Relaxed structures from a DFT study of Cu on Ti's site in SrTiO3 (I4/mcm)

They can include metastable forms, forms that only their symmetry keeps from distorting, and reference structures, such as a clean host or a free molecule. Many lattices were held, and may come from another functional. Learned potentials proposed many of the starting structures, and made any amorphous part.

A supercell with the defect (1 Cu, 78 O, 26 Sr and 25 Ti atoms, charge -2, net moment 1 μB), relaxed in HSE06:
130
Lattice="11.0356 -5.5178 0 8.2767 8.2767 3.913 -2.7588 2.759 11.7386" pbc="T T T"
O 8.404 -2.848 1.909
Sr 11.05 -2.804 1.944
Sr 2.724 -0.011 1.944
O 5.37 0.04 1.906
O 10.926 0.023 1.896
O 2.883 2.664 1.913
Sr 8.286 -0.012 1.964
Sr 5.517 2.755 1.963
O 6.931 -1.378 3.717
O 12.453 -1.398 3.729
O 6.95 4.123 3.741
O 12.467 4.091 3.73
O 6.863 1.369 3.813
O 12.396 1.357 3.799
O 6.858 6.881 3.838
Ti 8.268 -2.747 3.942
O 4.187 -1.468 3.911
O 9.703 -1.46 3.895
Ti 5.521 0.013 3.943
Ti 11.038 0.007 3.941
O 1.359 1.376 3.883
Ti 2.772 2.787 3.945
Ti 8.275 2.782 3.94
Ti 13.782 2.778 3.93
O 9.71 4.025 3.915
O 4.181 4.057 3.911
O 15.186 4.086 3.909
Ti 11.018 5.541 3.916
Ti 5.554 5.573 3.943
O 4.106 1.3 4
O 9.628 1.283 3.989
O 15.161 1.298 3.998
O 9.69 6.754 4.037
O 9.615 -4.206 4.076
O 8.129 -2.696 5.789
O 5.642 -0.093 5.806
O 11.184 -0.089 5.801
O 2.65 2.806 5.823
O 8.162 2.769 5.812
O 13.686 2.762 5.811
O 5.658 5.418 5.831
O 11.196 5.385 5.84
Sr 11.043 -2.755 5.862
Sr 2.753 0.002 5.87
Sr 8.271 0.003 5.883
Sr 13.81 0.009 5.883
Sr 5.519 2.775 5.882
Sr 11.037 2.764 5.878
Sr 16.58 2.766 5.861
Sr 13.802 5.512 5.875
Sr 8.283 5.563 5.87
O 8.134 8.307 5.992
O 4.176 1.383 7.627
O 9.709 1.377 7.643
O 15.236 1.371 7.649
O 9.64 -1.362 7.682
O 4.107 4.134 7.739
O 9.626 4.127 7.729
O 15.146 4.129 7.717
O 9.718 6.873 7.687
Ti 8.258 -2.762 7.845
Ti 11.016 -0.002 7.85
O 1.43 1.305 7.84
O 6.941 1.303 7.815
O 12.473 1.293 7.81
Ti 11.034 5.534 7.833
Ti 8.271 8.308 7.795
O 6.858 -1.433 7.909
Ti 5.507 0.016 7.858
Ti 2.764 2.775 7.859
Ti 8.277 2.771 7.86
Ti 13.786 2.76 7.856
O 6.869 4.049 7.907
O 12.398 4.038 7.919
O 1.348 4.059 7.908
Ti 5.521 5.542 7.862
O 6.937 6.797 7.895
O 8.438 -2.859 9.619
O 10.92 0.032 9.718
O 5.36 0.071 9.714
O 13.932 2.645 9.722
O 2.888 2.678 9.728
O 8.406 2.661 9.722
O 5.386 5.52 9.742
O 10.943 5.517 9.736
Sr 2.742 0.001 9.791
Sr 8.276 -0.037 9.807
Sr -0.018 2.739 9.802
Sr 11.036 2.744 9.809
Sr 5.521 2.763 9.808
Sr 2.746 5.504 9.806
Sr 8.292 5.526 9.794
Sr 13.78 5.515 9.796
O 8.431 8.146 9.799
Sr 5.516 8.265 9.796
O 6.854 -1.294 11.529
O 6.953 9.65 11.525
O 1.369 1.363 11.647
O 6.854 1.418 11.641
O 1.405 4.142 11.556
O 6.948 4.149 11.565
O 12.473 4.126 11.565
O 12.393 6.895 11.639
O 9.708 -1.413 11.75
O 12.406 1.386 11.651
O 9.704 4.069 11.732
O 15.219 4.069 11.696
O 6.868 6.89 11.666
Ti 8.272 8.3 11.704
Ti 11.005 -0.076 11.771
Ti 5.563 -0.038 11.764
O 9.63 1.326 11.812
O 4.089 1.351 11.834
Ti 2.782 2.734 11.78
Ti 8.279 2.75 11.772
Ti 13.767 2.744 11.764
O 4.167 4.081 11.752
Ti 5.525 5.522 11.775
Ti 11.033 5.524 11.766
O 4.13 6.833 11.825
O 9.651 6.809 11.846
O 13.701 2.785 13.645
O 5.645 5.412 13.649
O 11.198 5.402 13.641
Sr 11.042 2.744 13.7
Sr 8.275 5.526 13.695
Sr 13.822 5.516 13.717
Sr 5.523 8.31 13.705
O 8.169 8.29 13.656
Cu 5.518 11.02 15.635
